Relaxed crystal structures

NiIrSi (Pnma), relaxed in LDA:
{"group": "Pnma", "cell": {"a": 5.032, "b": 3.83, "c": 7.365}, "sites": [["Ni", "4c", 0.0321, 0.25, 0.211], ["Ir", "4c", 0.1801, 0.25, 0.5649], ["Si", "4c", 0.6946, 0.25, 0.6095]]}
